Relaxed structures from a DFT study of an adlayer of IrCp on Ir(211)

They can include metastable forms and reference structures, such as a clean host or a free molecule. Learned potentials proposed many of the starting structures, and made any amorphous part.

A slab (C30H30Ir126), relaxed in rev-vdW-DF2 with the first 60 atoms held:
186
Lattice="13.643 0 0 -2.7286 13.3674 0 0 0 27.5" pbc="T T F"
Ir 6.822 0 6
Ir -0.273 1.337 6
Ir 6.276 2.674 6
Ir -0.819 4.01 6
Ir 5.73 5.347 6
Ir -1.364 6.684 6
Ir 5.184 8.02 6
Ir -1.91 9.357 6
Ir 4.639 10.694 6
Ir -2.456 12.031 6
Ir 2.183 0.446 6.788
Ir 8.732 1.782 6.788
Ir 1.637 3.119 6.788
Ir 8.186 4.456 6.788
Ir 1.091 5.792 6.788
Ir 7.64 7.129 6.788
Ir 0.546 8.466 6.788
Ir 7.094 9.803 6.788
Ir 0 11.139 6.788
Ir 6.549 12.476 6.788
Ir 11.187 0.891 7.575
Ir 4.093 2.228 7.575
Ir 10.642 3.565 7.575
Ir 3.547 4.901 7.575
Ir 10.096 6.238 7.575
Ir 3.002 7.575 7.575
Ir 9.55 8.912 7.575
Ir 2.456 10.248 7.575
Ir 9.004 11.585 7.575
Ir 1.91 12.922 7.575
Ir 0 0 8.363
Ir 6.549 1.337 8.363
Ir -0.546 2.674 8.363
Ir 6.003 4.01 8.363
Ir -1.091 5.347 8.363
Ir 5.457 6.684 8.363
Ir -1.637 8.02 8.363
Ir 4.912 9.357 8.363
Ir -2.183 10.694 8.363
Ir 4.366 12.031 8.363
Ir 9.004 0.446 9.151
Ir 1.91 1.782 9.151
Ir 8.459 3.119 9.151
Ir 1.364 4.456 9.151
Ir 7.913 5.792 9.151
Ir 0.819 7.129 9.151
Ir 7.367 8.466 9.151
Ir 0.273 9.803 9.151
Ir 6.822 11.139 9.151
Ir -0.273 12.476 9.151
Ir 4.366 0.891 9.938
Ir 10.914 2.228 9.938
Ir 3.82 3.565 9.938
Ir 10.369 4.901 9.938
Ir 3.274 6.238 9.938
Ir 9.823 7.575 9.938
Ir 2.729 8.912 9.938
Ir 9.277 10.248 9.938
Ir 2.183 11.585 9.938
Ir 8.732 12.922 9.938
Ir 13.356 1.325 10.701
Ir 6.251 2.667 10.715
Ir 12.796 4.006 10.715
Ir 5.713 5.338 10.698
Ir 12.26 6.68 10.701
Ir 5.159 8.019 10.714
Ir 11.705 9.354 10.723
Ir 4.618 10.689 10.699
Ir 11.168 12.036 10.704
Ir 4.066 13.364 10.717
Ir 2.166 0.436 11.457
Ir 8.707 1.78 11.467
Ir 1.597 3.114 11.46
Ir 8.161 4.453 11.477
Ir 1.051 5.796 11.469
Ir 7.618 7.121 11.466
Ir 0.509 8.471 11.486
Ir 7.067 9.799 11.466
Ir -0.033 11.132 11.476
Ir 6.509 12.47 11.51
Ir 10.626 3.574 12.246
Ir 9.55 8.896 12.243
Ir 11.181 0.894 12.263
Ir 4.097 2.215 12.271
Ir 3.515 4.925 12.284
Ir 10.115 6.245 12.276
Ir 2.999 7.592 12.268
Ir 2.422 10.261 12.321
Ir 8.997 11.568 12.264
Ir 1.908 12.917 12.299
Ir 13.627 0.005 13.134
Ir 6.568 1.35 13.121
Ir 13.096 2.661 13.146
Ir 6.004 3.993 13.111
Ir 5.461 6.68 13.071
Ir 4.936 9.351 13.069
Ir 4.335 11.985 13.109
Ir -1.096 5.367 13.158
Ir 12.009 7.997 13.172
Ir -2.183 10.725 13.168
Ir 1.887 1.777 13.763
Ir 8.458 3.108 13.787
Ir 1.329 4.457 13.795
Ir 7.832 5.777 13.791
Ir 0.819 7.125 13.79
Ir 7.377 8.467 13.766
Ir 0.24 9.816 13.828
Ir -0.305 12.492 13.779
Ir 8.979 0.449 13.917
Ir 6.805 11.108 13.938
Ir 10.853 2.234 14.507
Ir 3.726 3.583 14.478
Ir 3.277 6.171 14.549
Ir 9.221 10.194 14.509
Ir 8.68 12.899 14.496
Ir 4.282 0.948 14.605
Ir 10.356 4.856 14.581
Ir 9.743 7.568 14.609
Ir 2.656 8.925 14.611
Ir 2.136 11.631 14.716
Ir 12.732 3.942 15.436
Ir 11.601 9.36 15.424
Ir 4.598 10.591 15.444
Ir 4.1 13.309 15.384
H 6.029 8.017 15.896
C 3.769 7.784 16.081
Ir 8.686 5.82 16.213
C 5.093 8.464 16.233
Ir 6.553 12.539 16.21
H 3.701 6.662 16.388
C 3.691 0.305 16.562
H 1.733 3.177 16.635
H 0.58 10.055 16.608
H 2.61 0.316 16.706
C 4.53 1.473 16.698
H 6.471 3.98 16.75
C 2.799 8.688 16.727
H 1.046 5.768 16.786
C 1.782 12.436 16.764
C 0.756 3.549 16.935
C -0.428 9.798 16.913
H 4.161 2.462 16.984
C 0.385 4.937 17.021
H -0.326 7.56 16.999
H -1.478 11.793 17.004
C 5.888 1.022 17.066
C -0.911 8.464 17.128
C -1.516 10.712 17.122
H 9.451 12.622 17.09
H 10.71 1.521 17.227
H 1.909 8.316 17.24
C 4.998 9.478 17.233
C 3.12 12.957 17.22
H 13.222 1.67 17.284
C -0.381 2.756 17.27
C 7.158 4.611 17.311
C 3.598 9.795 17.314
C -0.984 5.006 17.415
H 6.04 6.553 17.433
H 1.331 11.645 17.376
H 12.057 5.897 17.549
C 11.348 8.548 17.487
C 10.977 9.937 17.482
C 8.431 12.698 17.465
C 10.392 0.545 17.582
H 6.578 1.689 17.585
H 8.927 3.273 17.635
C 12.179 3.66 17.555
C 6.94 5.987 17.647
H 10.673 7.715 17.669
H 9.992 10.329 17.708
C 8.465 4.248 17.771
H 11.174 3.392 17.863
H 5.807 9.831 17.862
H 3.722 12.423 17.95
H 3.17 10.49 18.033
H 7.898 10.572 17.993
C 7.619 11.622 17.957
C 9.134 0.228 18.177
C 8.119 6.484 18.289
H 8.344 0.932 18.423
C 9.062 5.404 18.383
C 6.374 12.18 18.403
H 8.259 7.492 18.674
H 10.04 5.447 18.858
H 5.561 11.636 18.875

A slab (C35H35Ir127), relaxed in rev-vdW-DF2 with the first 60 atoms held:
197
Lattice="13.643 0 0 -2.7286 13.3674 0 0 0 27.5" pbc="T T F"
Ir 6.822 0 6
Ir -0.273 1.337 6
Ir 6.276 2.674 6
Ir -0.819 4.01 6
Ir 5.73 5.347 6
Ir -1.364 6.684 6
Ir 5.184 8.02 6
Ir -1.91 9.357 6
Ir 4.639 10.694 6
Ir -2.456 12.031 6
Ir 2.183 0.446 6.788
Ir 8.732 1.782 6.788
Ir 1.637 3.119 6.788
Ir 8.186 4.456 6.788
Ir 1.091 5.792 6.788
Ir 7.64 7.129 6.788
Ir 0.546 8.466 6.788
Ir 7.094 9.803 6.788
Ir 0 11.139 6.788
Ir 6.549 12.476 6.788
Ir 11.187 0.891 7.575
Ir 4.093 2.228 7.575
Ir 10.642 3.565 7.575
Ir 3.547 4.901 7.575
Ir 10.096 6.238 7.575
Ir 3.002 7.575 7.575
Ir 9.55 8.912 7.575
Ir 2.456 10.248 7.575
Ir 9.004 11.585 7.575
Ir 1.91 12.922 7.575
Ir 0 0 8.363
Ir 6.549 1.337 8.363
Ir -0.546 2.674 8.363
Ir 6.003 4.01 8.363
Ir -1.091 5.347 8.363
Ir 5.457 6.684 8.363
Ir -1.637 8.02 8.363
Ir 4.912 9.357 8.363
Ir -2.183 10.694 8.363
Ir 4.366 12.031 8.363
Ir 9.004 0.446 9.151
Ir 1.91 1.782 9.151
Ir 8.459 3.119 9.151
Ir 1.364 4.456 9.151
Ir 7.913 5.792 9.151
Ir 0.819 7.129 9.151
Ir 7.367 8.466 9.151
Ir 0.273 9.803 9.151
Ir 6.822 11.139 9.151
Ir -0.273 12.476 9.151
Ir 4.366 0.891 9.938
Ir 10.914 2.228 9.938
Ir 3.82 3.565 9.938
Ir 10.369 4.901 9.938
Ir 3.274 6.238 9.938
Ir 9.823 7.575 9.938
Ir 2.729 8.912 9.938
Ir 9.277 10.248 9.938
Ir 2.183 11.585 9.938
Ir 8.732 12.922 9.938
Ir 6.789 0.003 10.694
Ir 13.359 1.321 10.694
Ir 6.243 2.674 10.719
Ir 12.801 4.005 10.712
Ir 5.707 5.345 10.71
Ir 12.264 6.678 10.697
Ir 5.156 8.016 10.725
Ir 11.709 9.353 10.724
Ir 4.626 10.684 10.695
Ir 11.172 12.033 10.703
Ir 2.158 0.438 11.461
Ir 8.699 1.775 11.472
Ir 1.597 3.108 11.474
Ir 8.155 4.462 11.481
Ir 1.062 5.79 11.479
Ir 7.61 7.125 11.484
Ir 0.521 8.462 11.485
Ir 7.076 9.81 11.493
Ir -0.035 11.13 11.477
Ir 6.509 12.459 11.505
Ir 11.165 0.884 12.232
Ir 10.624 3.569 12.219
Ir 9.531 8.912 12.228
Ir 4.097 2.23 12.284
Ir 3.524 4.892 12.298
Ir 10.115 6.248 12.27
Ir 3.02 7.579 12.303
Ir 2.444 10.219 12.298
Ir 9.014 11.572 12.277
Ir 1.896 12.916 12.255
Ir 13.619 0 13.113
Ir 6.55 1.37 13.08
Ir 13.088 2.648 13.118
Ir 5.984 4.007 13.112
Ir 5.456 6.692 13.106
Ir -1.615 7.997 13.138
Ir 4.958 9.358 13.11
Ir 4.348 12.043 13.091
Ir -1.095 5.363 13.158
Ir -2.183 10.709 13.176
Ir 1.913 1.751 13.786
Ir 8.443 3.13 13.782
Ir 1.303 4.439 13.809
Ir 7.857 5.787 13.816
Ir 0.857 7.13 13.809
Ir 7.389 8.459 13.788
Ir 0.263 9.804 13.817
Ir -0.28 12.497 13.794
Ir 8.954 0.46 13.876
Ir 6.804 11.13 14.015
Ir 10.801 2.197 14.465
Ir 2.133 11.594 14.543
Ir 8.688 12.973 14.527
Ir 4.269 0.865 14.603
Ir 3.705 3.574 14.589
Ir 10.349 4.856 14.553
Ir 3.189 6.114 14.627
Ir 9.804 7.611 14.57
Ir 9.231 10.217 14.614
Ir 2.775 8.884 14.657
Ir 6.751 0.037 15.335
Ir 12.672 3.869 15.38
Ir 11.686 9.309 15.402
Ir 4.541 10.815 15.374
Ir 8.92 5.976 16.26
H 4.362 7.116 16.305
C 4.024 8.161 16.331
H 6.121 2.551 16.358
Ir 8.075 11.555 16.464
H 1.506 2.887 16.593
C 4.38 1.163 16.729
C 5.81 1.551 16.663
H 6.191 5.214 16.659
H 0.145 7.779 16.735
H 6.07 9.068 16.719
C 4.993 9.227 16.678
H 0.454 10.496 16.676
Ir 3.527 4.694 16.794
H 12.929 1.364 16.869
H 3.637 1.955 16.857
C 0.517 3.234 16.88
C 2.733 8.553 16.865
C -0.451 9.956 16.938
H 0.831 5.459 17.012
C -0.602 8.52 16.998
C 12.998 2.433 17.057
C 0.151 4.618 17.109
H 1.935 7.853 17.075
C -1.719 10.551 17.237
H -1.948 11.613 17.224
C 7.077 5.436 17.255
H 10.311 0.879 17.445
C 11.912 3.313 17.398
H 8.07 3.422 17.447
H 11.221 7.26 17.405
C 11.695 8.233 17.355
C 6.569 0.64 17.472
C 12.419 4.655 17.472
C 10.996 9.477 17.476
C 2.898 9.804 17.526
C 4.261 10.201 17.477
H 10.879 3.021 17.56
H 6.91 7.658 17.597
H 9.93 9.577 17.625
C 4.338 0.027 17.654
C 8.067 4.485 17.679
H 11.833 5.535 17.697
H 5.617 12.48 17.722
C 7.452 6.732 17.753
H 7.534 0.892 17.913
H 0.697 12.863 17.927
C 7.693 13.25 17.865
H 2.111 10.364 18.027
C 6.64 12.304 18.023
C 2.869 13.117 18.111
H 4.676 10.927 18.165
C 8.919 12.603 18.235
H 9.91 13.049 18.248
C 9.1 5.212 18.352
C 8.721 6.602 18.395
H 5.115 6.505 18.55
C 7.195 11.085 18.539
H 5.733 3.839 18.55
C 4.74 4.272 18.603
C 4.413 5.682 18.619
C 8.597 11.273 18.674
C 3.533 3.542 18.782
H 9.992 4.786 18.803
C 3.013 5.805 18.79
H 2.454 6.734 18.847
H 6.65 10.179 18.788
H 3.129 12.342 18.832
H 3.442 2.463 18.862
C 2.472 4.488 18.863
H 9.284 7.402 18.87
H 1.429 4.241 19.021
H 9.296 10.571 19.114

A slab (C35H35Ir127), relaxed in rev-vdW-DF2 with the first 60 atoms held:
197
Lattice="13.643 0 0 -2.7286 13.3674 0 0 0 27.5" pbc="T T F"
Ir 6.822 0 6
Ir -0.273 1.337 6
Ir 6.276 2.674 6
Ir -0.819 4.01 6
Ir 5.73 5.347 6
Ir -1.364 6.684 6
Ir 5.184 8.02 6
Ir -1.91 9.357 6
Ir 4.639 10.694 6
Ir -2.456 12.031 6
Ir 2.183 0.446 6.788
Ir 8.732 1.782 6.788
Ir 1.637 3.119 6.788
Ir 8.186 4.456 6.788
Ir 1.091 5.792 6.788
Ir 7.64 7.129 6.788
Ir 0.546 8.466 6.788
Ir 7.094 9.803 6.788
Ir 0 11.139 6.788
Ir 6.549 12.476 6.788
Ir 11.187 0.891 7.575
Ir 4.093 2.228 7.575
Ir 10.642 3.565 7.575
Ir 3.547 4.901 7.575
Ir 10.096 6.238 7.575
Ir 3.002 7.575 7.575
Ir 9.55 8.912 7.575
Ir 2.456 10.248 7.575
Ir 9.004 11.585 7.575
Ir 1.91 12.922 7.575
Ir 0 0 8.363
Ir 6.549 1.337 8.363
Ir -0.546 2.674 8.363
Ir 6.003 4.01 8.363
Ir -1.091 5.347 8.363
Ir 5.457 6.684 8.363
Ir -1.637 8.02 8.363
Ir 4.912 9.357 8.363
Ir -2.183 10.694 8.363
Ir 4.366 12.031 8.363
Ir 9.004 0.446 9.151
Ir 1.91 1.782 9.151
Ir 8.459 3.119 9.151
Ir 1.364 4.456 9.151
Ir 7.913 5.792 9.151
Ir 0.819 7.129 9.151
Ir 7.367 8.466 9.151
Ir 0.273 9.803 9.151
Ir 6.822 11.139 9.151
Ir -0.273 12.476 9.151
Ir 4.366 0.891 9.938
Ir 10.914 2.228 9.938
Ir 3.82 3.565 9.938
Ir 10.369 4.901 9.938
Ir 3.274 6.238 9.938
Ir 9.823 7.575 9.938
Ir 2.729 8.912 9.938
Ir 9.277 10.248 9.938
Ir 2.183 11.585 9.938
Ir 8.732 12.922 9.938
Ir 6.8 0.001 10.714
Ir 13.356 1.33 10.701
Ir 6.252 2.672 10.711
Ir 12.805 4.004 10.708
Ir 5.703 5.344 10.72
Ir 12.249 6.683 10.708
Ir 5.173 8.017 10.695
Ir 11.701 9.358 10.706
Ir 4.624 10.694 10.71
Ir 11.159 12.025 10.724
Ir 2.159 0.438 11.473
Ir 8.708 1.771 11.503
Ir 1.609 3.108 11.466
Ir 8.161 4.457 11.476
Ir 1.066 5.788 11.465
Ir 7.621 7.121 11.477
Ir 0.51 8.464 11.482
Ir 7.069 9.799 11.471
Ir -0.029 11.142 11.472
Ir 6.529 12.482 11.491
Ir 11.184 0.892 12.285
Ir 4.095 2.217 12.259
Ir 10.631 3.548 12.28
Ir 3.551 4.891 12.255
Ir 10.081 6.222 12.31
Ir 2.996 7.6 12.276
Ir 9.544 8.9 12.267
Ir 2.446 10.245 12.27
Ir 9.005 11.566 12.258
Ir 1.893 12.921 12.288
Ir 13.075 2.676 13.093
Ir 5.989 4.008 13.139
Ir -1.071 5.342 13.057
Ir 5.453 6.682 13.131
Ir 12.002 8.015 13.123
Ir 4.908 9.368 13.084
Ir 11.442 10.687 13.15
Ir 4.384 12.031 13.066
Ir 10.895 13.362 13.145
Ir 6.578 1.33 13.151
Ir 1.83 1.768 13.81
Ir 8.463 3.136 13.806
Ir 1.362 4.456 13.755
Ir 7.888 5.795 13.768
Ir 7.28 8.447 13.827
Ir 0.263 9.801 13.798
Ir 6.828 11.128 13.765
Ir -0.313 12.481 13.759
Ir 0.806 7.105 13.863
Ir 8.998 0.402 14.043
Ir 3.184 6.208 14.497
Ir 2.709 8.847 14.541
Ir 4.327 0.921 14.586
Ir 10.868 2.158 14.597
Ir 3.699 3.568 14.575
Ir 10.373 4.882 14.644
Ir 9.765 7.6 14.613
Ir 9.166 10.219 14.588
Ir 2.098 11.584 14.597
Ir 8.699 12.855 14.566
Ir 12.202 6.682 15.338
Ir 3.955 13.319 15.363
Ir 6.219 2.725 15.464
Ir 11.708 9.388 15.471
H 0.207 4.446 16
H 5.45 10.987 15.996
H 8.031 4.997 16.08
H -0.438 11.818 16.098
C 11.611 4.021 16.23
C 3.203 10.599 16.186
Ir 2.623 1.81 16.251
C -0.77 4.827 16.304
Ir 7.976 8.479 16.278
C 4.483 11.381 16.309
H 5.369 5.387 16.391
H 11.642 2.94 16.483
H 3.198 9.514 16.502
Ir 10.436 0.56 16.587
C 7.335 4.31 16.561
C -0.968 11.01 16.603
C 2.176 11.509 16.715
H 10.552 11.751 16.66
H 0.311 0.242 16.85
C 5.941 4.538 16.758
C 10.569 4.874 16.787
H 0.62 9.41 16.904
C 11.286 10.997 16.935
H 5.351 7.412 17.01
C -0.398 9.759 17.048
H 8.635 2.541 17.056
C 7.665 3.029 17.118
H 0.06 2.885 17.16
C -0.946 5.901 17.243
C 2.884 12.702 17.22
H 9.711 4.491 17.34
C 11.262 6.103 17.251
H 1.299 11.174 17.255
C 4.295 12.444 17.259
C 1.023 0.87 17.375
C 0.885 2.292 17.527
C 5.421 3.432 17.493
C 6.236 7.826 17.49
C 11.017 9.77 17.622
H 5.74 10.01 17.574
C 6.475 2.502 17.724
C -1.419 9.033 17.727
H 5.09 0.1 17.788
H 4.383 3.317 17.762
H -0.165 6.406 17.813
H 10.733 6.865 17.814
C 6.444 9.212 17.769
H 5.04 12.934 17.858
C 2.253 0.479 18.004
H 7.542 6.041 17.955
C 7.393 7.112 17.958
H 10.042 9.451 17.953
H -0.091 12.836 18.098
C 2.043 2.781 18.203
H -1.286 8.095 18.249
H 12.64 1.437 18.328
H 6.388 1.567 18.267
H 9.349 12.154 18.251
C 8.626 12.957 18.345
C 11.655 0.997 18.366
H 2.24 3.823 18.445
C 7.74 9.357 18.356
C 2.877 1.657 18.521
C 8.31 8.057 18.503
C 7.222 12.815 18.539
C 10.44 1.71 18.605
H 6.673 11.881 18.585
C 9.398 0.76 18.704
H 10.345 2.789 18.697
H 8.187 10.29 18.683
H 8.361 1.003 18.908
H 9.257 7.813 18.978
H 3.812 1.685 19.073

A slab (C35H35Ir127), relaxed in rev-vdW-DF2 with the first 60 atoms held:
197
Lattice="13.643 0 0 -2.7286 13.3674 0 0 0 27.5" pbc="T T F"
Ir 6.822 0 6
Ir -0.273 1.337 6
Ir 6.276 2.674 6
Ir -0.819 4.01 6
Ir 5.73 5.347 6
Ir -1.364 6.684 6
Ir 5.184 8.02 6
Ir -1.91 9.357 6
Ir 4.639 10.694 6
Ir -2.456 12.031 6
Ir 2.183 0.446 6.788
Ir 8.732 1.782 6.788
Ir 1.637 3.119 6.788
Ir 8.186 4.456 6.788
Ir 1.091 5.792 6.788
Ir 7.64 7.129 6.788
Ir 0.546 8.466 6.788
Ir 7.094 9.803 6.788
Ir 0 11.139 6.788
Ir 6.549 12.476 6.788
Ir 11.187 0.891 7.575
Ir 4.093 2.228 7.575
Ir 10.642 3.565 7.575
Ir 3.547 4.901 7.575
Ir 10.096 6.238 7.575
Ir 3.002 7.575 7.575
Ir 9.55 8.912 7.575
Ir 2.456 10.248 7.575
Ir 9.004 11.585 7.575
Ir 1.91 12.922 7.575
Ir 0 0 8.363
Ir 6.549 1.337 8.363
Ir -0.546 2.674 8.363
Ir 6.003 4.01 8.363
Ir -1.091 5.347 8.363
Ir 5.457 6.684 8.363
Ir -1.637 8.02 8.363
Ir 4.912 9.357 8.363
Ir -2.183 10.694 8.363
Ir 4.366 12.031 8.363
Ir 9.004 0.446 9.151
Ir 1.91 1.782 9.151
Ir 8.459 3.119 9.151
Ir 1.364 4.456 9.151
Ir 7.913 5.792 9.151
Ir 0.819 7.129 9.151
Ir 7.367 8.466 9.151
Ir 0.273 9.803 9.151
Ir 6.822 11.139 9.151
Ir -0.273 12.476 9.151
Ir 4.366 0.891 9.938
Ir 10.914 2.228 9.938
Ir 3.82 3.565 9.938
Ir 10.369 4.901 9.938
Ir 3.274 6.238 9.938
Ir 9.823 7.575 9.938
Ir 2.729 8.912 9.938
Ir 9.277 10.248 9.938
Ir 2.183 11.585 9.938
Ir 8.732 12.922 9.938
Ir 6.797 0 10.711
Ir 13.357 1.331 10.703
Ir 6.253 2.672 10.717
Ir 12.806 4.003 10.713
Ir 5.705 5.341 10.719
Ir 12.249 6.682 10.711
Ir 5.171 8.014 10.694
Ir 11.703 9.36 10.704
Ir 4.623 10.693 10.703
Ir 11.16 12.029 10.722
Ir 2.164 0.436 11.47
Ir 8.703 1.768 11.509
Ir 1.609 3.1 11.482
Ir 8.169 4.454 11.475
Ir 1.067 5.784 11.47
Ir 7.623 7.113 11.468
Ir 0.509 8.465 11.484
Ir 7.069 9.804 11.462
Ir -0.028 11.141 11.469
Ir 6.527 12.481 11.483
Ir 11.183 0.897 12.285
Ir 4.097 2.22 12.267
Ir 10.636 3.546 12.293
Ir 3.553 4.888 12.257
Ir 10.081 6.225 12.308
Ir 2.989 7.604 12.278
Ir 9.549 8.902 12.259
Ir 2.443 10.248 12.271
Ir 9.009 11.569 12.252
Ir 1.89 12.926 12.288
Ir 13.635 0.007 13.146
Ir 13.077 2.679 13.105
Ir -1.074 5.34 13.066
Ir 5.453 6.679 13.125
Ir 12.001 8.019 13.123
Ir 4.901 9.367 13.076
Ir 11.443 10.691 13.144
Ir 4.381 12.024 13.055
Ir 6.564 1.317 13.165
Ir 6.008 4.002 13.162
Ir 1.851 1.774 13.831
Ir 8.465 3.131 13.81
Ir 1.368 4.461 13.766
Ir 7.885 5.79 13.771
Ir 7.282 8.45 13.766
Ir 0.255 9.805 13.802
Ir 6.827 11.13 13.757
Ir -0.317 12.485 13.759
Ir 0.8 7.102 13.87
Ir 8.996 0.389 14.029
Ir 3.193 6.221 14.498
Ir 2.698 8.854 14.541
Ir 8.706 12.851 14.543
Ir 4.309 0.923 14.623
Ir 10.87 2.143 14.611
Ir 3.771 3.625 14.575
Ir 10.323 4.914 14.647
Ir 9.758 7.608 14.61
Ir 9.162 10.221 14.576
Ir 2.066 11.604 14.605
Ir 12.188 6.686 15.34
Ir 3.981 13.267 15.361
Ir 6.261 2.665 15.481
Ir 11.703 9.405 15.472
H 5.389 10.801 15.937
H 0.074 4.348 15.988
Ir 7.895 8.498 16.207
C 3.121 10.561 16.18
H -0.526 11.882 16.153
Ir 2.637 2.107 16.269
C 11.485 4.048 16.255
C -0.865 4.791 16.318
H 7.506 5.188 16.255
C 4.455 11.246 16.278
H 11.462 2.972 16.525
H 5.018 8.85 16.539
H 3.018 9.488 16.532
Ir 10.505 0.516 16.604
H 8.967 2.924 16.645
C -1.036 11.05 16.642
C 7.139 4.274 16.72
H 5.927 6.428 16.677
C 2.173 11.551 16.73
H 10.463 11.728 16.693
H -0.161 2.083 16.831
C 10.487 4.964 16.797
C 7.932 3.094 16.92
H 0.604 9.506 16.945
C 11.212 10.982 16.953
C 5.876 8.58 17.143
C -0.428 9.814 17.073
C 5.815 4.006 17.203
H 4.958 4.675 17.181
C -0.981 5.886 17.241
C 6.379 7.249 17.217
C 4.376 12.315 17.215
C 2.985 12.679 17.235
C 11.237 6.158 17.252
H 1.27 11.295 17.273
C 0.772 2.094 17.389
H 9.605 4.651 17.354
C 7.112 2.115 17.55
C 10.974 9.725 17.604
H -1.462 13.261 17.61
C 5.808 2.66 17.694
H 1.222 4.29 17.69
C -1.431 9.036 17.719
H 5.211 12.755 17.739
C 1.523 0.931 17.783
C 1.503 3.252 17.822
H -0.179 6.366 17.804
H 10.74 6.934 17.829
H 5.283 0.086 17.862
H 13.03 0.108 17.867
H 7.451 1.154 17.902
C 6.734 9.429 17.905
H 9.999 9.35 17.895
C 7.563 7.262 18.033
H 6.613 10.499 18.028
C 11.992 0.215 18.131
H 4.952 2.139 18.091
H -1.263 8.096 18.225
H 8.551 11.455 18.197
H 8.17 6.402 18.304
C 2.727 1.378 18.408
C 2.706 2.809 18.445
C 8.345 12.509 18.355
C 11.322 1.453 18.452
H 11.776 2.44 18.473
C 7.763 8.61 18.482
H 3.488 0.726 18.831
C 7.129 13.083 18.812
C 10.002 1.133 18.872
H 3.458 3.46 18.881
H 6.263 12.52 19.149
H 9.251 1.844 19.206
H 8.524 8.942 19.185
